Relaxed point defects in Bi2Si3O9 (P63/m)

Each is one defect in a periodic cell, named by the atoms that it adds and removes. Nearby atoms may have rearranged, and its site needn't be the most stable one. Unless it was free, the lattice is the bulk crystal's, which may come from another functional.

One interstitial Bi atom (Bi13O54Si18, charge +2, atomic moments summing to 0.8 μB), loosely relaxed in r2SCAN:
85
Lattice="0 0 9.5099 10.2653 5.9267 0 0 11.8534 0" pbc="T T T"
Bi 0.03 3.98 0.254
Bi 6.806 3.963 0.252
Bi 3.427 9.842 0.253
O 2.494 3.457 0.973
O 6.027 6.362 0.974
O 8.71 7.686 1.01
O 1.747 7.971 0.975
O 2.303 12.324 1.01
O 9.518 15.563 1.009
O 5.925 9.357 1.068
O 9.471 12.315 1.074
O 5.136 13.901 1.068
Si 2.908 4.274 2.318
O 4.458 4.797 2.283
O 1.925 5.598 2.283
Si 5.112 6.31 2.319
Si 2.247 7.202 2.32
O 3.885 7.391 2.287
O 7.867 10.718 2.334
O 5.345 11.539 2.336
O 7.317 13.313 2.334
Si 6.317 10.21 2.392
Si 8.533 12.225 2.395
Si 5.68 13.136 2.392
Si 9.075 7.192 2.541
Si 1.69 12.258 2.54
Si 9.769 16.121 2.542
O 0.448 1.472 2.687
O 8.774 5.584 2.701
O 1.049 10.736 2.684
O 2.558 3.478 3.671
O 5.976 6.404 3.673
O 1.732 7.9 3.674
O 8.44 8.099 3.681
O 2.786 12.354 3.686
O 9.305 15.113 3.679
O 5.907 9.461 3.762
O 9.381 12.241 3.768
O 5.237 13.865 3.762
Bi 3.524 9.893 4.473
Bi 10.206 9.964 4.474
Bi 6.799 15.717 4.476
Bi 3.464 2.072 5.019
Bi 0.058 7.821 5.017
Bi 6.743 7.897 5.015
O 5.023 3.926 5.735
O 0.879 5.541 5.743
O 4.36 8.329 5.743
O 0.963 2.665 5.818
O 7.471 5.431 5.825
O 1.829 9.693 5.82
O 8.534 9.881 5.831
O 4.294 11.382 5.826
O 7.705 14.311 5.834
O 9.218 7.05 6.813
O 1.496 12.203 6.817
O 9.819 16.316 6.805
Si 0.497 1.665 6.962
Si 8.577 5.528 6.96
Si 1.192 10.594 6.962
Si 4.586 4.652 7.109
Si 1.733 5.563 7.113
Si 3.948 7.578 7.11
O 2.948 4.475 7.174
O 4.92 6.248 7.167
O 2.397 7.071 7.167
O 6.38 10.394 7.219
Si 8.018 10.584 7.184
Si 5.153 11.475 7.183
O 8.341 12.188 7.215
O 5.807 12.989 7.222
Si 7.357 13.511 7.185
O 5.138 3.884 8.427
O 0.797 5.476 8.436
O 4.339 8.429 8.436
O 0.744 2.233 8.491
O 7.972 5.458 8.495
O 8.521 9.817 8.528
O 1.552 10.089 8.491
O 4.233 11.422 8.524
O 7.774 14.326 8.531
Bi 6.834 7.945 9.262
Bi 3.459 13.816 9.261
Bi 10.236 13.805 9.265
Bi 10.259 5.928 9.508

O in place of one Si atom (Bi12O55Si17, charge -2), loosely relaxed in r2SCAN:
84
Lattice="0 0 9.5099 10.2653 5.9267 0 0 11.8534 0" pbc="T T T"
Bi 10.204 9.757 0.305
Bi 6.901 15.805 0.266
Bi 3.155 9.914 0.454
O 2.558 3.474 0.998
O 5.98 6.328 1.038
O 1.747 7.759 0.967
O 8.481 7.894 0.98
O 9.369 12.286 1.013
O 5.26 13.908 1.027
O 9.373 15.377 0.999
O 5.918 9.395 1.083
O 2.913 12.282 1.22
O 1.43 10.147 2.185
O 9.47 5.81 2.317
Si 10.105 16.135 2.292
O 0.233 2.504 2.374
Si 2.88 4.219 2.384
O 4.429 4.756 2.389
O 1.89 5.529 2.399
Si 5.091 6.26 2.379
Si 2.224 7.126 2.372
O 3.861 7.334 2.37
Si 9.237 7.424 2.356
Si 6.321 10.198 2.411
O 7.875 10.711 2.419
O 5.406 11.562 2.408
Si 8.538 12.222 2.383
O 2.162 12.706 2.386
Si 5.705 13.159 2.388
O 7.34 13.329 2.41
O 2.824 12.252 3.588
O 5.961 6.33 3.735
O 8.483 7.844 3.749
O 9.448 12.314 3.699
O 5.21 13.924 3.723
O 9.482 15.414 3.658
O 2.542 3.464 3.764
O 1.773 7.827 3.754
O 5.903 9.404 3.752
Bi 3.337 9.844 4.441
Bi 10.224 9.791 4.445
Bi 6.834 3.96 4.48
Bi 6.801 7.894 5.025
Bi 3.447 13.83 4.993
Bi 10.261 13.867 4.955
O 0.907 2.408 5.779
O 5.093 3.952 5.78
O 0.835 5.457 5.773
O 7.646 5.472 5.786
O 4.265 8.391 5.808
O 1.642 9.789 5.793
O 8.386 9.783 5.777
O 4.153 11.399 5.791
O 7.676 14.288 5.777
Si 0.515 1.615 7.126
O 2.949 4.478 7.149
Si 4.582 4.671 7.143
Si 1.686 5.543 7.133
Si 8.55 5.536 7.115
O 9.228 7.032 7.11
O 2.354 7.055 7.146
Si 1.131 10.535 7.128
Si 7.9 10.521 7.128
O 1.465 12.126 7.114
O 8.231 12.127 7.116
O 5.726 12.974 7.133
Si 7.289 13.473 7.12
O 9.758 16.291 7.089
O 4.884 6.275 7.16
Si 3.891 7.614 7.178
O 6.251 10.396 7.157
Si 5.013 11.465 7.165
O 0.895 2.378 8.493
O 5.119 3.916 8.472
O 0.798 5.451 8.469
O 7.674 5.46 8.458
O 4.234 8.408 8.529
O 1.574 9.826 8.506
O 8.399 9.778 8.467
O 4.124 11.441 8.512
O 7.7 14.275 8.464
Bi 6.734 7.936 9.261
Bi 3.498 13.847 9.274
Bi 10.237 13.788 9.255

O in place of one Si atom (Bi12O55Si17, charge -4), loosely relaxed in r2SCAN:
84
Lattice="0 0 9.5099 10.2653 5.9267 0 0 11.8534 0" pbc="T T T"
Bi 10.206 9.747 0.313
Bi 6.778 15.693 0.27
O 1.98 12.126 0.424
Bi 2.914 10.272 0.587
O 8.575 7.856 0.94
O 5.295 13.909 0.948
O 2.397 3.511 1.009
O 5.977 6.294 1.05
O 9.295 12.292 1.048
O 1.669 7.797 1.057
O 9.441 15.375 1.055
O 6.032 9.298 1.165
O 4.386 4.722 2.342
O 3.645 13.159 2.331
Si 2.821 4.208 2.39
O 1.857 5.546 2.438
O 9.432 5.792 2.398
Si 5.064 6.224 2.372
Si 2.21 7.137 2.411
O 3.846 7.303 2.38
Si 9.253 7.41 2.356
O 1.419 10.202 2.384
O 5.388 11.474 2.417
Si 8.439 12.264 2.418
Si 5.44 13.138 2.406
O 7.19 13.287 2.41
Si 10.085 16.139 2.374
O 0.285 2.432 2.461
Si 6.343 10.159 2.466
O 7.887 10.704 2.523
O 2.995 12.49 3.467
O 5.92 6.287 3.737
O 8.416 7.866 3.691
O 9.389 12.399 3.713
O 9.448 15.398 3.717
O 2.541 3.533 3.829
O 1.793 7.823 3.811
O 5.897 9.386 3.819
O 5.356 13.904 3.902
Bi 10.251 9.787 4.416
Bi 6.853 15.729 4.442
Bi 3.38 9.867 4.456
Bi 6.792 7.829 5.037
Bi 0.006 7.927 5.015
Bi 3.504 13.875 5.049
O 0.824 2.346 5.697
O 5.105 3.935 5.749
O 1.62 9.845 5.742
O 7.652 5.439 5.764
O 0.831 5.471 5.808
O 4.246 8.409 5.806
O 8.434 9.736 5.783
O 4.126 11.397 5.848
O 7.756 14.319 5.805
O 4.912 6.266 7.047
O 5.782 12.974 7.039
Si 0.459 1.611 7.083
O 2.961 4.495 7.119
Si 4.597 4.67 7.101
Si 8.513 5.497 7.125
O 9.182 7.004 7.125
O 6.287 10.4 7.095
Si 1.118 10.533 7.115
Si 7.932 10.507 7.106
O 1.423 12.131 7.083
O 8.278 12.115 7.067
Si 7.334 13.458 7.105
O 9.748 16.277 7.094
Si 1.705 5.561 7.155
O 2.395 7.063 7.181
Si 3.944 7.617 7.193
Si 5.06 11.48 7.172
O 0.848 2.485 8.373
O 5.143 3.955 8.425
O 1.611 9.74 8.427
O 7.64 5.384 8.455
O 0.826 5.465 8.502
O 4.397 8.349 8.527
O 8.4 9.811 8.473
O 4.259 11.484 8.549
O 7.707 14.218 8.479
Bi 6.694 7.905 9.25
Bi 10.221 13.774 9.293
Bi 3.254 13.67 9.357

O in place of one Si atom (Bi12O55Si17, charge -6), loosely relaxed in r2SCAN:
84
Lattice="0 0 9.5099 10.2653 5.9267 0 0 11.8534 0" pbc="T T T"
Bi 3.078 9.86 0.159
Bi 0.381 3.287 0.41
Bi 6.951 15.855 0.373
O 1.424 1.408 0.732
O 2.633 3.757 0.791
O 8.72 7.728 0.916
O 1.772 7.744 1.064
O 6.171 6.395 1.223
O 6.105 9.328 1.207
O 9.43 15.489 1.17
O 4.716 13.801 1.288
O 9.496 12.324 1.356
O 7.155 13.341 2.247
Si 3.005 4.209 2.287
O 4.551 4.761 2.33
O 3.907 7.324 2.418
O 5.309 11.486 2.448
O 2.013 5.513 2.542
Si 5.161 6.279 2.467
Si 2.267 7.117 2.458
Si 9.188 7.445 2.475
O 1.454 10.226 2.482
Si 6.322 10.198 2.524
Si 8.442 12.351 2.536
Si 5.512 13.109 2.473
Si 10.121 16.194 2.486
O 0.117 2.607 2.61
O 9.498 5.863 2.615
O 7.826 10.819 2.631
O 2.71 3.31 3.562
O 8.137 7.925 3.581
O 2.77 12.255 3.736
O 1.718 7.781 3.806
O 9.487 15.465 3.849
O 5.864 6.292 3.922
O 5.865 9.463 3.869
O 9.12 12.586 3.974
O 5.284 13.754 3.951
Bi 3.101 10.237 4.304
Bi 10.126 10.078 4.369
Bi 6.867 15.767 4.613
Bi 3.322 13.709 5.015
Bi 6.642 7.954 5.137
Bi 0.088 8.061 5.152
O 0.606 2.422 5.323
O 4.444 8.364 5.782
O 8.503 9.857 5.819
O 5.166 3.971 5.889
O 0.898 5.416 5.855
O 7.731 5.404 5.894
O 1.652 9.817 5.854
O 7.798 14.361 5.968
O 4.07 11.409 6.085
O 1.211 12.159 6.438
Si 0.424 1.675 6.733
O 2.51 7.037 6.971
O 6.342 10.396 7.037
Si 4.012 7.617 7.119
O 5.827 12.979 7.13
Si 1.776 5.586 7.19
Si 8.619 5.576 7.225
O 9.158 7.133 7.154
Si 7.976 10.519 7.192
Si 7.359 13.483 7.25
O 3.041 4.526 7.251
Si 4.67 4.684 7.252
O 5.008 6.284 7.253
Si 1.268 10.64 7.28
Si 5.133 11.472 7.28
O 8.308 12.136 7.272
O 9.848 16.393 7.361
O 1.071 2.606 7.87
O 1.513 9.212 8.3
O 0.917 5.667 8.536
O 4.285 8.439 8.482
O 8.369 9.728 8.522
O 2.153 11.434 8.469
O 5.254 3.972 8.56
O 7.718 5.502 8.567
O 7.68 14.256 8.627
O 4.647 11.378 8.808
Bi 3.131 13.557 9.152
Bi 0.01 7.722 9.325
Bi 6.934 7.997 9.299

O in place of one Si atom (Bi12O55Si17, charge -1, atomic moments summing to 0.9 μB), loosely relaxed in r2SCAN:
84
Lattice="0 0 9.5099 10.2653 5.9267 0 0 11.8534 0" pbc="T T T"
Bi 3.293 9.839 0.328
Bi 10.203 9.772 0.312
Bi 6.908 15.802 0.269
O 2.571 3.485 1.003
O 6.009 6.344 1.045
O 1.75 7.841 0.992
O 8.512 7.928 0.988
O 9.382 12.302 1.023
O 5.234 13.889 1.018
O 9.341 15.384 1.023
O 5.913 9.395 1.053
O 2.897 12.286 1.255
O 1.349 10.218 2.286
Si 10.005 16.144 2.342
O 0.297 2.436 2.379
Si 2.899 4.257 2.376
O 4.448 4.777 2.378
O 1.908 5.562 2.375
O 9.384 5.813 2.355
Si 5.113 6.281 2.382
Si 2.238 7.159 2.373
O 3.877 7.356 2.369
Si 9.242 7.438 2.371
Si 6.316 10.192 2.394
O 7.869 10.712 2.397
O 5.39 11.548 2.399
Si 8.529 12.226 2.38
O 2.077 12.421 2.38
Si 5.691 13.144 2.379
O 7.324 13.327 2.4
O 2.809 12.263 3.564
O 5.981 6.338 3.738
O 5.906 9.389 3.733
O 9.428 12.311 3.705
O 5.188 13.914 3.709
O 9.394 15.4 3.693
O 2.556 3.493 3.752
O 1.767 7.854 3.752
O 8.502 7.903 3.755
Bi 10.208 9.792 4.443
Bi 3.361 9.823 4.46
Bi 6.865 15.807 4.486
Bi 3.482 2.081 5.022
Bi 6.81 7.904 5.028
Bi 10.252 13.838 4.97
O 0.914 2.418 5.778
O 5.053 3.901 5.774
O 0.812 5.464 5.774
O 7.646 5.461 5.798
O 4.276 8.37 5.798
O 1.645 9.8 5.782
O 8.405 9.789 5.786
O 4.162 11.405 5.779
O 7.677 14.285 5.781
Si 0.52 1.621 7.127
O 2.92 4.453 7.142
Si 4.555 4.641 7.137
Si 1.666 5.537 7.132
Si 8.558 5.532 7.124
O 4.877 6.238 7.149
O 2.353 7.04 7.135
O 9.232 7.032 7.117
Si 3.892 7.574 7.149
O 6.264 10.394 7.144
Si 1.142 10.54 7.124
Si 7.913 10.529 7.133
Si 5.03 11.465 7.145
O 1.472 12.133 7.121
O 8.236 12.136 7.128
O 5.723 12.98 7.141
Si 7.29 13.477 7.128
O 9.769 16.291 7.108
O 0.903 2.401 8.488
O 5.071 3.879 8.478
O 0.792 5.467 8.478
O 7.672 5.46 8.467
O 4.252 8.375 8.5
O 1.615 9.815 8.486
O 8.41 9.786 8.475
O 4.145 11.415 8.498
O 7.701 14.284 8.469
Bi 3.519 2.084 9.238
Bi 6.79 7.926 9.253
Bi 10.235 13.802 9.266

O in place of one Si atom (Bi12O55Si17, charge -3, atomic moments summing to 0.9 μB), loosely relaxed in r2SCAN:
84
Lattice="0 0 9.5099 10.2653 5.9267 0 0 11.8534 0" pbc="T T T"
Bi 10.205 9.767 0.324
Bi 6.818 15.731 0.261
Bi 3.085 10.177 0.522
O 2.345 12.225 0.68
O 2.482 3.468 0.975
O 5.998 6.281 1.049
O 1.697 7.781 1.026
O 8.556 7.876 0.955
O 9.262 12.328 1.022
O 5.123 13.848 0.975
O 9.428 15.394 1.041
O 5.977 9.293 1.15
O 1.457 10.208 2.316
Si 10.123 16.153 2.345
O 0.294 2.458 2.432
Si 2.849 4.186 2.364
O 4.411 4.709 2.35
O 1.871 5.515 2.389
O 9.469 5.809 2.368
Si 5.082 6.213 2.374
Si 2.219 7.112 2.386
O 3.857 7.287 2.371
Si 9.269 7.42 2.357
O 5.312 11.433 2.419
Si 8.398 12.273 2.385
Si 5.388 13.085 2.404
O 7.113 13.264 2.371
Si 6.318 10.143 2.454
O 7.85 10.71 2.472
O 3.423 13.01 2.485
O 2.899 12.404 3.643
O 5.945 6.281 3.737
O 8.451 7.868 3.707
O 9.334 12.413 3.69
O 9.468 15.424 3.691
O 2.544 3.517 3.807
O 1.782 7.796 3.78
O 5.904 9.371 3.812
O 5.241 13.904 3.841
Bi 10.239 9.796 4.408
Bi 6.851 15.745 4.446
Bi 3.368 9.865 4.454
Bi 6.804 7.835 5.034
Bi 10.261 13.86 4.97
Bi 3.471 2.09 5.109
O 0.85 2.377 5.726
O 5.088 3.948 5.752
O 7.641 5.413 5.785
O 0.834 5.478 5.788
O 4.257 8.402 5.807
O 8.453 9.734 5.796
O 1.638 9.845 5.768
O 4.134 11.389 5.835
O 7.737 14.299 5.782
O 5.777 12.963 7.047
Si 0.454 1.625 7.096
O 2.959 4.504 7.121
Si 4.596 4.69 7.115
Si 8.528 5.49 7.126
Si 1.694 5.571 7.145
O 4.905 6.287 7.112
O 9.181 7.004 7.106
O 6.299 10.382 7.084
Si 7.943 10.505 7.116
Si 1.135 10.553 7.125
Si 5.073 11.458 7.146
O 8.277 12.113 7.084
O 1.435 12.155 7.131
Si 7.331 13.455 7.1
O 9.766 16.279 7.107
O 2.379 7.074 7.177
Si 3.922 7.638 7.199
O 0.829 2.46 8.415
O 5.147 3.952 8.43
O 7.668 5.395 8.475
O 0.81 5.465 8.486
O 4.321 8.411 8.534
O 1.622 9.831 8.479
O 8.397 9.8 8.487
O 4.262 11.459 8.524
O 7.699 14.239 8.463
Bi 3.343 13.772 9.187
Bi 6.726 7.902 9.263
Bi 10.225 13.795 9.293

O in place of one Si atom (Bi12O55Si17, charge -5, atomic moments summing to 0.8 μB), relaxed in r2SCAN:
84
Lattice="0 0 9.5099 10.2653 5.9267 0 0 11.8534 0" pbc="T T T"
Bi 3.124 9.995 0.196
Bi 0.103 3.781 0.307
Bi 6.772 3.982 0.322
O 8.595 7.831 0.94
O 2.506 3.453 0.959
O 6.012 6.366 1.099
O 1.702 7.776 1.06
O 6.021 9.368 1.131
O 9.475 15.434 1.15
O 2.566 12.278 1.198
O 9.453 12.256 1.191
O 5.082 13.922 1.156
O 4.439 4.738 2.324
O 0.288 2.453 2.42
Si 2.89 4.165 2.354
O 1.908 5.495 2.405
Si 5.078 6.253 2.412
Si 2.204 7.106 2.424
O 3.84 7.301 2.396
Si 9.24 7.451 2.409
O 5.358 11.556 2.406
O 7.29 13.346 2.374
O 9.411 5.824 2.491
Si 6.309 10.216 2.452
O 7.846 10.762 2.54
Si 8.52 12.266 2.48
Si 5.645 13.161 2.454
Si 10.069 16.167 2.509
O 1.391 10.2 2.614
O 2.61 3.435 3.749
O 8.371 7.963 3.68
O 5.919 6.314 3.789
O 1.714 7.749 3.806
O 5.871 9.45 3.784
O 2.679 12.312 3.823
O 9.388 15.415 3.823
O 9.31 12.419 3.871
O 5.238 13.828 3.87
Bi 3.006 10.264 4.3
Bi 10.204 9.948 4.383
Bi 6.934 15.81 4.557
Bi 0.07 7.968 5.13
Bi 6.648 7.967 5.059
Bi 3.374 13.741 5.09
O 4.405 8.285 5.726
O 8.479 9.927 5.745
O 0.748 2.718 5.835
O 7.78 5.441 5.831
O 0.867 5.55 5.757
O 5.256 3.988 5.893
O 1.598 9.864 5.89
O 7.817 14.344 5.875
O 4.078 11.424 6.07
O 1.14 12.215 6.511
Si 0.389 1.693 7.015
O 3.005 4.481 7.082
Si 1.756 5.554 7.102
O 2.462 7.032 7.103
Si 3.983 7.629 7.116
O 6.376 10.418 7.065
Si 8.011 10.574 7.135
O 5.835 13.007 7.07
Si 4.632 4.68 7.198
Si 8.557 5.604 7.233
O 9.073 7.175 7.204
Si 5.158 11.495 7.243
O 8.328 12.189 7.229
Si 7.365 13.521 7.185
O 4.95 6.274 7.292
Si 1.222 10.684 7.324
O 9.801 16.449 7.461
O 1.5 9.296 8.349
O 0.915 2.286 8.443
O 0.887 5.411 8.445
O 4.302 8.521 8.422
O 7.563 5.505 8.505
O 8.485 9.799 8.461
O 2.13 11.523 8.505
O 7.656 14.332 8.547
O 5.078 3.939 8.561
O 4.665 11.469 8.776
Bi 3.347 13.568 9.246
Bi 6.823 7.952 9.272
Bi 10.236 13.863 9.324

O in place of one Bi atom (Bi11O55Si18, charge +1), loosely relaxed in r2SCAN:
84
Lattice="0 0 9.5099 10.2653 5.9267 0 0 11.8534 0" pbc="T T T"
Bi 6.834 3.948 0.241
Bi 3.371 9.855 0.298
O 5.915 6.334 0.975
O 1.773 7.997 1.009
O 5.286 13.828 0.97
O 9.307 15.464 0.968
O 8.448 7.895 1.133
O 5.851 9.379 1.058
O 2.599 12.216 1.076
O 9.427 12.494 1.134
O 2.66 3.229 1.255
O 1.971 5.588 2.261
Si 2.242 7.191 2.341
O 7.822 10.73 2.326
O 0.449 1.443 2.387
Si 2.932 4.277 2.435
Si 5.109 6.331 2.385
Si 9.077 7.222 2.427
O 3.882 7.409 2.387
Si 6.287 10.206 2.383
O 1.008 10.709 2.408
O 5.3 11.534 2.395
Si 1.662 12.223 2.42
Si 8.519 12.212 2.405
Si 5.666 13.121 2.406
Si 9.713 16.145 2.391
O 4.476 4.816 2.468
O 8.749 5.614 2.506
O 7.287 13.302 2.5
O 6.066 6.45 3.679
O 1.701 7.877 3.694
O 5.074 13.942 3.656
O 9.321 15.238 3.66
O 2.49 3.58 3.837
O 8.645 7.973 3.805
O 5.928 9.418 3.752
O 9.378 12.177 3.781
O 2.562 12.317 3.754
Bi 10.253 9.84 4.436
Bi 6.872 4.095 4.505
Bi 3.432 9.776 4.549
Bi 3.398 2 5.002
Bi 6.87 7.942 5.032
Bi 10.227 13.769 4.987
O 0.821 5.48 5.738
O 0.957 2.486 5.83
O 5.136 3.96 5.822
O 7.786 5.627 5.787
O 4.243 8.205 5.787
O 1.673 9.622 5.815
O 8.5 9.851 5.799
O 7.72 14.476 5.789
O 4.304 11.269 5.87
O 1.588 12.034 6.86
O 8.342 12.315 6.938
Si 8.04 10.731 7.043
Si 0.743 1.554 7.126
O 2.913 4.405 7.088
Si 1.7 5.475 7.063
Si 1.181 10.478 7.087
O 5.8 13.038 7.08
Si 7.331 13.612 7.078
O 9.803 16.301 7.14
Si 4.545 4.599 7.169
Si 8.643 5.6 7.171
Si 3.883 7.52 7.207
Si 5.162 11.527 7.199
O 4.856 6.192 7.308
O 2.331 6.959 7.323
O 9.432 7.055 7.331
O 6.45 10.5 7.353
O 10.157 9.992 8.179
O 0.684 5.281 8.418
O 7.646 5.482 8.446
O 1.476 2.188 8.459
O 4.96 3.774 8.522
O 4.292 8.457 8.451
O 1.667 9.872 8.5
O 8.779 10.233 8.484
O 7.724 14.319 8.477
O 4.236 11.567 8.552
Bi 6.833 7.88 9.337
Bi 10.194 13.887 9.304
Bi 3.41 13.761 9.378

O in place of one Bi atom (Bi11O55Si18, charge -1), loosely relaxed in r2SCAN:
84
Lattice="0 0 9.5099 10.2653 5.9267 0 0 11.8534 0" pbc="T T T"
Bi 3.41 9.846 0.275
Bi 6.92 15.788 0.265
O 5.911 6.315 1.005
O 5.932 9.397 1.028
O 5.247 13.77 0.982
O 9.267 15.412 1.023
O 2.659 3.406 1.12
O 8.433 7.847 1.144
O 1.777 7.985 1.069
O 2.617 12.278 1.067
O 9.41 12.45 1.133
O 0.466 1.434 2.368
Si 2.9 4.277 2.426
O 1.952 5.616 2.409
Si 5.115 6.297 2.411
Si 2.261 7.214 2.401
Si 9.098 7.21 2.436
O 3.904 7.394 2.43
Si 6.345 10.185 2.376
O 1.008 10.702 2.374
O 7.865 10.75 2.391
O 5.33 11.493 2.418
Si 1.68 12.208 2.384
Si 8.532 12.251 2.43
Si 5.647 13.093 2.399
Si 9.709 16.123 2.393
O 4.453 4.798 2.517
O 7.269 13.302 2.522
O 8.77 5.61 2.555
O 6.077 6.394 3.699
O 5.989 9.372 3.722
O 5.046 13.871 3.677
O 9.358 15.26 3.717
O 2.462 3.503 3.787
O 1.755 7.94 3.755
O 8.679 7.987 3.795
O 2.542 12.282 3.758
O 9.404 12.266 3.804
Bi 0.025 4.039 4.421
Bi 3.462 9.899 4.512
Bi 6.771 15.719 4.468
Bi 3.359 1.995 5.027
Bi 0.017 7.893 5.028
Bi 6.897 7.902 5.009
O 8.535 9.875 5.739
O 7.699 14.219 5.725
O 0.877 2.513 5.788
O 5.013 3.882 5.768
O 7.55 5.307 5.828
O 0.806 5.503 5.802
O 4.499 8.487 5.808
O 1.724 9.96 5.796
O 4.35 11.393 5.788
O 2.49 7.144 6.805
O 9.104 6.997 6.863
Si 0.347 1.644 7.008
Si 4.565 4.649 7.133
Si 8.514 5.469 7.093
Si 1.736 5.704 7.122
O 4.953 6.246 7.106
Si 4.015 7.605 7.072
Si 8.061 10.584 7.083
Si 7.365 13.497 7.125
O 9.797 16.315 7.098
O 2.92 4.551 7.168
O 6.444 10.385 7.241
Si 1.165 10.612 7.158
Si 5.181 11.447 7.17
O 8.361 12.175 7.175
O 1.382 12.252 7.237
O 5.83 12.956 7.177
O 8.61 9.723 8.424
O 10.118 9.708 8.419
O 7.755 14.363 8.414
O 0.376 2.413 8.5
O 5.109 3.898 8.457
O 7.738 5.495 8.508
O 0.967 5.915 8.488
O 4.287 8.339 8.484
O 1.693 9.884 8.483
O 4.261 11.368 8.482
Bi 0.059 7.777 9.245
Bi 6.832 7.837 9.312
Bi 3.467 13.848 9.314

O in place of one Bi atom (Bi11O55Si18, charge -3), loosely relaxed in r2SCAN:
84
Lattice="0 0 9.5099 10.2653 5.9267 0 0 11.8534 0" pbc="T T T"
Bi 3.43 9.872 0.198
Bi 6.83 15.727 0.3
O 5.908 6.331 1.037
O 5.916 9.404 0.992
O 2.584 12.227 1.022
O 5.292 13.877 1.029
O 1.774 7.985 1.073
O 9.32 15.367 1.051
O 8.427 7.812 1.152
O 9.462 12.409 1.184
O 2.658 3.308 1.26
Si 6.323 10.21 2.332
O 0.452 1.41 2.364
O 1.972 5.598 2.384
Si 5.125 6.314 2.439
Si 2.257 7.194 2.391
Si 9.087 7.178 2.444
O 1.026 10.69 2.423
O 7.857 10.728 2.39
O 5.344 11.539 2.369
Si 1.679 12.206 2.36
Si 5.684 13.15 2.397
Si 9.731 16.087 2.413
Si 2.92 4.263 2.487
O 3.896 7.399 2.452
Si 8.55 12.215 2.459
O 4.465 4.813 2.561
O 8.78 5.573 2.568
O 7.318 13.29 2.557
O 6.074 6.438 3.735
O 1.726 7.888 3.749
O 5.935 9.387 3.668
O 2.563 12.324 3.71
O 5.101 13.867 3.726
O 8.667 7.95 3.803
O 9.408 12.226 3.836
O 9.382 15.247 3.753
O 2.507 3.562 3.89
Bi 3.41 9.887 4.424
Bi 6.871 4.007 4.529
Bi 10.258 9.872 4.534
Bi 3.397 1.968 5.044
Bi 6.886 8.023 5.036
Bi 0.011 7.851 5.065
O 8.366 9.89 5.622
O 4.43 8.499 5.738
O 1.679 9.786 5.72
O 4.226 11.416 5.705
O 5.112 3.928 5.8
O 7.73 5.506 5.822
O 7.733 14.338 5.799
O 0.876 2.484 5.869
O 0.722 5.446 5.941
O 2.471 7.103 6.756
O 1.501 12.119 6.945
O 4.96 6.292 7.039
Si 3.981 7.618 7.015
O 6.375 10.419 6.957
Si 5.145 11.458 7.042
O 5.766 12.987 7.044
O 2.964 4.546 7.137
Si 4.601 4.694 7.132
Si 1.185 10.54 7.062
Si 8.069 10.556 7.109
O 8.297 12.19 7.115
Si 7.317 13.501 7.117
O 9.813 16.29 7.106
Si 0.592 1.644 7.229
Si 8.609 5.543 7.181
Si 1.75 5.661 7.18
O 9.293 7.038 7.263
O 9.422 9.928 7.939
O 4.263 8.342 8.423
O 1.719 9.829 8.403
O 4.265 11.345 8.384
O 5.107 4.003 8.487
O 7.706 5.432 8.507
O 7.654 14.279 8.479
O 1.181 2.223 8.578
O 1.146 5.905 8.618
O 8.072 9.905 8.688
Bi 3.264 2.024 9.251
Bi 0.057 7.719 9.26
Bi 6.875 7.838 9.283

O in place of one Bi atom (Bi11O55Si18, charge -5), loosely relaxed in r2SCAN:
84
Lattice="0 0 9.5099 10.2653 5.9267 0 0 11.8534 0" pbc="T T T"
Bi 3.44 9.859 0.225
Bi 6.803 3.974 0.267
O 5.956 6.328 1.023
O 1.854 7.933 0.99
O 5.934 9.483 0.996
O 2.538 12.255 1.049
O 9.236 15.436 1.036
O 5.195 13.863 1.062
O 2.61 3.397 1.172
O 8.412 7.901 1.229
O 9.564 12.533 1.36
O 0.426 1.409 2.414
O 1.982 5.61 2.424
Si 5.161 6.292 2.403
Si 2.283 7.199 2.361
O 3.921 7.385 2.446
Si 6.328 10.236 2.368
O 0.967 10.69 2.413
O 7.851 10.781 2.386
O 5.33 11.547 2.437
Si 1.641 12.192 2.388
Si 5.648 13.162 2.418
Si 9.661 16.104 2.419
Si 2.916 4.26 2.463
O 4.465 4.795 2.521
Si 9.054 7.205 2.495
Si 8.536 12.27 2.527
O 7.281 13.323 2.519
O 8.736 5.603 2.578
O 1.699 7.999 3.635
O 6.054 6.4 3.742
O 5.941 9.373 3.681
O 2.556 12.268 3.725
O 9.329 15.237 3.737
O 2.531 3.481 3.822
O 5.108 13.869 3.764
O 8.628 7.913 3.875
O 9.273 12.25 3.965
Bi 3.464 9.846 4.455
Bi 6.775 3.954 4.581
Bi 0.01 4.051 4.731
Bi 3.339 1.942 5.064
Bi 0.105 7.839 5.078
Bi 6.87 7.998 5.092
O 1.215 5.836 5.47
O 8.228 9.804 5.638
O 1.01 2.287 5.724
O 4.284 8.351 5.745
O 4.955 3.937 5.816
O 7.701 5.469 5.819
O 1.732 9.746 5.757
O 4.329 11.309 5.758
O 7.676 14.33 5.862
O 10.187 10.389 6.874
O 1.575 12.056 6.984
Si 0.659 1.583 7.146
Si 1.406 5.531 7.138
Si 8.63 5.517 7.137
O 4.791 6.248 7.115
O 9.349 6.999 7.145
Si 3.83 7.584 7.114
Si 1.212 10.492 7.088
Si 5.216 11.386 7.128
O 5.783 12.937 7.1
O 9.838 16.268 7.067
O 2.762 4.504 7.192
Si 4.398 4.669 7.162
O 2.3 7.134 7.158
O 6.462 10.388 7.19
Si 8.333 10.479 7.166
O 8.348 12.166 7.172
Si 7.33 13.452 7.173
O 4.308 8.434 8.408
O 4.243 11.354 8.424
O 1.148 2.232 8.498
O 4.995 3.963 8.485
O 7.756 5.424 8.475
O 8.4 9.655 8.549
O 1.694 9.831 8.465
O 7.627 14.255 8.531
O 0.843 5.845 8.629
Bi 3.243 2.025 9.25
Bi 7.023 8.11 9.194
Bi 0.059 7.73 9.257
